Relaxed crystal structures

Nb3S7 (P-3), relaxed in r2SCAN:
{"group": "P-3", "cell": {"a": 9.233, "c": 5.97}, "sites": [["Nb", "6g", 0.1253, 0.4074, 0.0163], ["S", "6g", 0.1987, 0.2472, 0.2471], ["S", "6g", 0.4785, 0.1009, 0.2403], ["S", "2d", "1/3", "2/3", 0.2269]]}

Nb2S5 (P21/m), relaxed in r2SCAN:
{"group": "P2_1/m", "cell": {"a": 13.207, "b": 3.364, "c": 7.078, "beta": 104.21}, "sites": [["Nb", "2e", 0.1332, 0.25, 0.1277], ["Nb", "2e", 0.4112, 0.75, 0.0157], ["S", "2e", 0.0621, 0.75, 0.8717], ["S", "2e", 0.125, 0.75, 0.3922], ["S", "2e", 0.2647, 0.75, 0.3197], ["S", "2e", 0.2724, 0.25, 0.9048], ["S", "2e", 0.5014, 0.25, 0.2495]]}

Nb3S7 (P-6), relaxed in r2SCAN:
{"group": "P-6", "cell": {"a": 8.956, "c": 6.447}, "sites": [["Nb", "3j", 0.1475, 0.4264, 0], ["Nb", "3j", 0.8651, 0.5722, 0], ["S", "6l", 0.2063, 0.2555, 0.2427], ["S", "6l", 0.467, 0.0958, 0.2367], ["S", "2h", "1/3", "2/3", 0.238]]}

Pb3NbS6 (P-31c), relaxed in r2SCAN:
{"group": "P-31c", "cell": {"a": 7.032, "c": 12.306}, "sites": [["Nb", "2c", "1/3", "2/3", 0.25], ["Pb", "2a", 0, 0, 0.25], ["Pb", "4f", "1/3", "2/3", 0.5479], ["S", "12i", 0.2961, 0.3701, 0.1292]]}

PbNbS3 (Pma2), relaxed in r2SCAN:
{"group": "Pma2", "cell": {"a": 6.486, "b": 12.389, "c": 5.857}, "sites": [["Nb", "2c", 0.25, -0.0004, 0], ["Nb", "2a", 0, 0, 0.498], ["S", "2c", 0.25, 0.1259, 0.3296], ["S", "2c", 0.25, 0.8737, 0.33], ["S", "4d", 0.0001, 0.1269, 0.8297], ["Pb", "2c", 0.25, 0.3839, 0.0741], ["Pb", "2c", 0.25, 0.6155, 0.5795], ["S", "2c", 0.25, 0.5999, 0.0773], ["S", "2c", 0.25, 0.3998, 0.5761]]}

PbNbS3 (Pc), relaxed in r2SCAN:
{"group": "Pc", "cell": {"a": 5.828, "b": 12.372, "c": 6.583, "beta": 89.98}, "sites": [["Pb", "2a", 0, 0.1186, 0], ["Pb", "2a", 0.4938, 0.119, 0.4992], ["Nb", "2a", 0.4169, 0.4996, 0.0716], ["Nb", "2a", 0.9142, 0.5001, 0.822], ["S", "2a", 0.2475, 0.3734, 0.3218], ["S", "2a", 0.2474, 0.3735, 0.8214], ["S", "2a", 0.4969, 0.0963, 0.0752], ["S", "2a", 0.7473, 0.3742, 0.5722], ["S", "2a", 0.7481, 0.3738, 0.0719], ["S", "2a", 0.9965, 0.0962, 0.5788]]}

PbNbS3 (P2), relaxed in r2SCAN:
{"group": "P2", "cell": {"a": 6.599, "b": 5.858, "c": 12.413, "beta": 84.5}, "sites": [["Nb", "2e", 0.2507, 0, -0.0005], ["Nb", "1a", 0, 0.4963, 0], ["Nb", "1c", 0.5, 0.4976, 0], ["S", "2e", 0.2271, 0.33, 0.1259], ["S", "2e", 0.2734, 0.3308, 0.8739], ["S", "2e", -0.022, 0.8296, 0.1259], ["S", "2e", 0.4775, 0.8306, 0.1264], ["Pb", "2e", 0.2296, 0.0931, 0.3834], ["Pb", "2e", 0.1854, 0.5952, 0.6177], ["S", "2e", 0.1957, 0.0939, 0.6029], ["S", "2e", 0.2338, 0.5933, 0.3978]]}

PbNbS3 (Pc), relaxed in PBEsol:
{"group": "Pc", "cell": {"a": 5.73, "b": 11.869, "c": 6.479, "beta": 89.96}, "sites": [["Pb", "2a", 0, 0.125, 0], ["Pb", "2a", 0.4889, 0.125, 0.497], ["Nb", "2a", 0.4065, 0.4992, 0.0723], ["Nb", "2a", 0.902, 0.5003, 0.8235], ["S", "2a", 0.236, 0.3679, 0.3231], ["S", "2a", 0.2356, 0.3682, 0.8226], ["S", "2a", 0.4947, 0.1009, 0.0682], ["S", "2a", 0.7362, 0.3682, 0.5734], ["S", "2a", 0.7375, 0.3675, 0.0727], ["S", "2a", 0.9928, 0.1008, 0.5754]]}
